Relaxed structures: Ca2AsH

In Ca2AsH, one Ca atom in 16 (12-fold site) was replaced by Sc, Pb or Bi. All runs used one cell of 32 atoms, in which the atoms and the lattice relaxed.

Sc substituting for Ca (12-fold site) in Ca2AsH (Cmcm), 1 in 16, relaxed in r2SCAN:
32
Lattice="-6.1422 -6.2605 -0.0695 -2.0447 6.1856 -6.4098 2.0475 -6.3328 -6.5523" pbc="T T T"
Ca -4.075 -3.79 -11.351
H -6.126 -4.978 -11.281
As -1.993 -1.535 -11.209
Sc 0.002 -0.11 -9.722
As -4.145 -4.946 -8.303
Ca -6.155 -2.796 -8.277
As -1.999 1.293 -8.264
Ca -4.087 -8.912 -8.2
As 0.01 -4.82 -8.153
Ca -2.063 -2.691 -8.161
H -0.012 -1.503 -8.231
H -1.982 -7.874 -8.15
H -4.142 -1.648 -8.07
Ca -2.047 -6.334 -6.551
Ca -8.173 -0.085 -6.47
Ca -4.093 -0.074 -6.48
Ca -0.013 -0.064 -6.49
H -6.148 -4.763 -4.951
H -2.111 -4.793 -4.953
As -4.103 -7.847 -4.95
Ca -0.006 -3.755 -4.903
As -2.042 -1.549 -4.854
H -4.044 1.499 -4.891
Ca -4.125 -3.629 -4.835
As -6.186 -1.441 -4.696
Ca -2.031 2.647 -4.683
Ca -2.097 -6.317 -3.319
Ca -4.044 -0.017 -3.232
Ca 0.001 -0.037 -3.241
As -4.099 -4.785 -1.697
Ca -2.015 -2.705 -1.715
H 0.007 -1.571 -1.6

Sc substituting for Ca (12-fold site) in Ca2AsH (Cmcm), 1 in 16, relaxed in PBEsol:
32
Lattice="-6.1137 -6.1291 -0.057 -2.0352 6.0682 -6.377 2.0371 -6.1865 -6.4933" pbc="T T T"
Ca -4.06 -3.696 -11.269
H -6.099 -4.82 -11.181
As -1.981 -1.456 -11.136
Sc 0.001 -0.089 -9.653
As -4.13 -4.85 -8.226
Ca -6.128 -2.709 -8.191
H -0.012 -1.486 -8.181
As -1.989 1.257 -8.195
Ca -4.07 -8.698 -8.125
H -1.981 -7.719 -8.086
As 0.01 -4.72 -8.083
Ca -2.051 -2.611 -8.093
H -4.117 -1.626 -8.014
Ca -2.038 -6.187 -6.493
Ca -8.136 -0.063 -6.428
Ca -4.074 -0.06 -6.435
Ca -0.013 -0.057 -6.441
As -4.086 -7.655 -4.902
H -2.095 -4.656 -4.9
H -6.119 -4.628 -4.904
Ca -0.005 -3.677 -4.861
H -4.031 1.506 -4.855
Ca -4.105 -3.555 -4.805
As -2.032 -1.492 -4.823
As -6.159 -1.377 -4.675
Ca -2.02 2.589 -4.678
Ca -2.092 -6.179 -3.282
Ca -4.021 -0.009 -3.21
Ca 0 -0.03 -3.218
As -4.081 -4.697 -1.669
Ca -2.008 -2.633 -1.687
H 0.006 -1.56 -1.588

Pb substituting for Ca (12-fold site) in Ca2AsH (Cmcm), 1 in 16, relaxed in r2SCAN:
32
Lattice="-6.1904 -6.3768 -0.0396 -2.0669 6.339 -6.4169 2.064 -6.4185 -6.4924" pbc="T T T"
Ca -0.012 -0.091 -12.876
H -6.215 -4.809 -11.418
Ca -4.146 -3.754 -11.294
As -2.099 -1.645 -11.331
Ca -2.084 -6.448 -9.723
Pb -0.002 -0.06 -9.682
Ca -4.11 -0.048 -9.681
Ca -4.119 -9.177 -8.125
H -2.096 -7.977 -8.1
As -4.096 -4.852 -8.072
As -0.007 -4.925 -8.127
Ca -6.191 -2.704 -8.073
Ca -2.049 -2.742 -8.109
H -4.103 -1.582 -8.071
H 0.02 -1.687 -7.985
As -2.096 1.531 -8.028
Ca -6.183 -6.405 -6.528
Ca -2.064 -6.418 -6.493
Ca -4.129 -0.039 -6.456
As -4.12 -7.91 -4.86
H -6.185 -4.875 -4.899
H -2.032 -4.858 -4.887
Ca -4.107 -3.739 -4.864
Ca -0.009 -3.658 -4.861
As -6.162 -1.608 -4.884
As -2.07 -1.537 -4.836
H -4.156 1.504 -4.84
Ca -2.068 2.626 -4.839
Ca -0.001 -0.02 -3.227
As -4.122 -4.88 -1.659
Ca -2.085 -2.677 -1.63
H -0.007 -1.541 -1.595

Pb substituting for Ca (12-fold site) in Ca2AsH (Cmcm), 1 in 16, relaxed in PBEsol:
32
Lattice="-6.161 -6.2469 -0.0457 -2.0578 6.2041 -6.3658 2.0545 -6.2945 -6.4529" pbc="T T T"
Ca -0.014 -0.103 -12.784
H -6.188 -4.689 -11.356
Ca -4.125 -3.704 -11.216
As -2.09 -1.606 -11.249
Ca -2.075 -6.327 -9.66
Ca -4.091 -0.055 -9.614
Pb -0.002 -0.068 -9.614
Ca -4.096 -8.989 -8.069
As -0.008 -4.848 -8.075
Ca -2.041 -2.678 -8.058
H -2.081 -7.853 -8.046
As -4.076 -4.776 -8.025
Ca -6.163 -2.642 -8.021
H -4.088 -1.587 -8.012
As -2.086 1.474 -7.974
H 0.022 -1.694 -7.918
Ca -6.152 -6.279 -6.49
Ca -2.054 -6.293 -6.454
Ca -4.11 -0.044 -6.41
H -6.154 -4.751 -4.874
H -2.027 -4.734 -4.862
As -4.1 -7.738 -4.833
Ca -4.088 -3.677 -4.835
Ca -0.012 -3.598 -4.839
As -6.135 -1.562 -4.847
As -2.059 -1.487 -4.802
H -4.132 1.499 -4.809
Ca -2.057 2.554 -4.8
Ca -0.001 -0.023 -3.205
As -4.103 -4.805 -1.653
Ca -2.075 -2.615 -1.62
H -0.009 -1.541 -1.581

Bi substituting for Ca (12-fold site) in Ca2AsH (Cmcm), 1 in 16, relaxed in r2SCAN:
32
Lattice="-6.1637 -6.2748 -0.2662 -2.0697 6.0185 -6.2901 2.0675 -6.5584 -6.8197" pbc="T T T"
Ca -4.229 -4.086 -11.549
As -2.06 -1.998 -11.436
Ca -2.165 -6.736 -10.104
Bi -0.002 -0.405 -9.832
Ca -4.002 -0.348 -9.826
As -0.053 -5.292 -8.645
Ca -4.17 -9.45 -8.476
As -4.107 -5.087 -8.495
H -2.14 -8.203 -8.356
Ca -1.938 -2.999 -8.382
Ca -6.154 -2.903 -8.337
As -2.04 1.202 -8.201
H -4.016 -1.858 -8.136
H 0.014 -2.495 -7.198
Ca -2.049 -6.552 -6.82
Ca 2.049 -6.504 -6.793
Ca -4.117 -0.263 -6.556
Ca 0.017 -0.325 -6.582
H -4.112 -10.608 -6.442
H -6.154 -4.964 -5.271
H -1.957 -4.9 -5.284
Ca 0.072 -3.653 -5.165
As -4.044 -7.811 -4.996
Ca -4.086 -3.867 -4.989
H -4.219 1.331 -4.975
As -6.195 -1.728 -4.91
As -2.103 -1.624 -4.813
Ca -2.081 2.377 -4.774
Ca -0.001 -0.135 -3.277
As -4.061 -4.921 -2.008
Ca -2.079 -2.678 -1.832
H -0.01 -1.581 -1.55

Bi substituting for Ca (12-fold site) in Ca2AsH (Cmcm), 1 in 16, relaxed in PBEsol:
32
Lattice="-6.1478 -6.1159 -0.232 -2.0623 5.8972 -6.2647 2.0607 -6.3576 -6.7267" pbc="T T T"
Ca -4.219 -3.955 -11.442
As -2.062 -1.884 -11.348
Ca -2.161 -6.517 -9.981
Ca -3.989 -0.289 -9.739
Bi -0.001 -0.345 -9.744
As -0.051 -5.132 -8.515
As -4.088 -4.923 -8.371
Ca -4.169 -9.127 -8.349
H -2.131 -7.984 -8.251
Ca -1.931 -2.851 -8.277
Ca -6.135 -2.772 -8.237
H -4.008 -1.795 -8.07
As -2.039 1.206 -8.112
H 0.011 -2.427 -7.098
Ca -6.132 -6.393 -6.759
Ca -2.044 -6.352 -6.727
Ca 2.044 -6.31 -6.695
Ca -4.105 -0.224 -6.496
H -4.099 -10.276 -6.356
H -6.138 -4.792 -5.192
H -1.957 -4.719 -5.203
Ca 0.081 -3.577 -5.106
Ca -4.074 -3.766 -4.953
As -4.037 -7.572 -4.939
As -6.172 -1.655 -4.881
H -4.203 1.346 -4.923
As -2.091 -1.538 -4.78
Ca -2.076 2.323 -4.755
Ca 0 -0.115 -3.248
As -4.057 -4.808 -1.948
Ca -2.074 -2.58 -1.775
H -0.01 -1.555 -1.535
